Relaxed structures: CuGa4AlTe8

One point defect at a time was put into CuGa4AlTe8: Cu-on-Ga antisite; Te interstitial. The perfect cell has 28 atoms. Its lattice was held, and the atoms relaxed.

CuGa4AlTe8 (P-42m), relaxed in r2SCAN (VASP):
{"group": "P-42m", "cell": {"a": 5.951, "c": 12.05}, "sites": [["Al", "1b", 0.5, 0.5, 0.5], ["Cu", "1a", 0, 0, 0], ["Ga", "4m", 0, 0.5, 0.2437], ["Te", "4n", 0.2345, 0.2345, 0.6168], ["Te", "4n", 0.2587, 0.2587, 0.1146]]}

A neutral Cu-on-Ga antisite in CuGa4AlTe8 (P-42m), 28-atom cell, relaxed in r2SCAN (VASP):
28
Lattice="-5.9507 5.9507 0 -5.9507 -5.9507 0 5.9507 0 12.0502" pbc="T T T"
Te -4.503 -1.561 1.446
Te -7.479 1.516 1.412
Te -1.448 1.561 1.446
Te -4.423 4.435 1.412
Ga -2.975 0 2.879
Cu -5.951 -2.975 3.024
Ga -8.926 0 3.049
Ga -5.951 2.975 2.979
Te -4.581 -4.522 4.583
Te -7.32 -1.428 4.583
Te -1.406 -1.392 4.611
Te -4.544 1.392 4.611
Al -2.978 -3.03 5.988
Al -2.973 3.03 5.988
Te -1.37 -4.567 7.443
Te -4.541 -1.407 7.397
Te 1.37 -1.384 7.443
Te -1.41 1.407 7.397
Ga 0 -2.975 9.108
Ga -2.975 0 9.068
Ga 2.975 0 9.094
Ga 0 2.975 9.065
Te -1.545 -1.524 10.664
Te -4.406 1.524 10.664
Te 1.548 1.565 10.659
Te -1.548 4.385 10.659
Cu 0.042 -0.009 12.043
Cu 5.908 0.009 12.043

A neutral Cu-on-Ga antisite in CuGa4AlTe8 (P-42m), 28-atom cell, relaxed in PBEsol (VASP):
28
Lattice="-5.8913 5.8913 0 -5.8913 -5.8913 0 5.8913 0 11.8555" pbc="T T T"
Te -7.436 1.533 1.335
Te -4.347 4.358 1.335
Te -4.442 -1.581 1.382
Te -1.449 1.581 1.382
Ga -2.946 0 2.827
Ga -5.891 2.946 2.919
Cu -5.891 -2.946 2.967
Ga -8.837 0 2.983
Te -4.583 -4.506 4.518
Te -7.2 -1.385 4.518
Te -1.358 -1.342 4.562
Te -4.533 1.342 4.562
Al -2.952 -3.002 5.891
Al -2.939 3.002 5.891
Te -1.32 -4.562 7.298
Te -4.533 -1.356 7.255
Te 1.32 -1.329 7.298
Te -1.358 1.356 7.255
Ga -2.946 0 8.934
Ga 0 2.946 8.934
Ga 0 -2.946 8.966
Ga 2.946 0 8.962
Te -1.555 -1.537 10.547
Te -4.337 1.537 10.547
Te 1.567 1.584 10.546
Te -1.567 4.308 10.546
Cu 0.04 -0.002 11.838
Cu 5.851 0.002 11.838

A neutral Te interstitial in CuGa4AlTe8 (P-42m), 28-atom cell, relaxed in r2SCAN (VASP):
29
Lattice="-5.9507 5.9507 0 -5.9507 -5.9507 0 5.9507 0 12.0502" pbc="T T T"
Te -4.127 -2.374 1.141
Te -8.021 1.618 1.221
Te -4.493 4.326 1.306
Te -1.546 1.522 1.376
Te -5.305 0.173 1.97
Ga -5.971 2.753 2.809
Ga -5.851 -3.214 2.928
Ga -9.056 -0.157 2.936
Ga -2.993 0.336 3.168
Te -1.524 -1.514 4.447
Te -7.193 -1.346 4.486
Te -4.622 -4.779 4.692
Te -4.471 1.7 4.958
Al -3.041 -3.053 5.921
Al -2.809 3.235 6.128
Te -4.585 -1.384 7.232
Te -1.413 -4.537 7.367
Te -1.347 1.447 7.387
Te 1.397 -1.267 7.466
Ga -2.988 -0.046 8.911
Ga 0.023 -2.96 9.008
Ga 0.009 3.073 8.994
Ga 2.949 0.126 9.099
Te -4.484 1.391 10.468
Te -1.554 -1.531 10.55
Te 1.577 1.769 10.594
Te -1.591 4.433 10.57
Cu -0.218 0.311 11.603
Cu -0.063 5.899 12.015

A neutral Te interstitial in CuGa4AlTe8 (P-42m), 28-atom cell, relaxed in PBEsol (VASP):
29
Lattice="-5.8913 5.8913 0 -5.8913 -5.8913 0 5.8913 0 11.8555" pbc="T T T"
Te -4.142 -2.278 0.985
Te -7.919 1.667 1.121
Te -4.388 4.273 1.222
Te -1.56 1.528 1.284
Te -5.304 0.181 2.002
Ga -5.808 -3.129 2.842
Ga -8.928 -0.113 2.849
Ga -5.892 2.778 2.772
Ga -2.944 0.338 3.128
Te -1.459 -1.47 4.422
Te -7.089 -1.281 4.445
Te -4.616 -4.746 4.586
Te -4.446 1.661 4.935
Al -3.016 -3.05 5.819
Al -2.76 3.212 6.07
Te -4.582 -1.368 7.087
Te -1.369 -4.555 7.227
Te -1.295 1.363 7.246
Te 1.332 -1.215 7.321
Ga -2.96 -0.085 8.771
Ga 0.015 -2.941 8.861
Ga 0.021 2.999 8.865
Ga 2.913 0.107 8.974
Te -4.409 1.388 10.341
Te -1.577 -1.579 10.439
Te -1.581 4.348 10.446
Te 1.582 1.737 10.511
Cu -0.248 0.283 11.438
Cu -0.051 5.841 11.824
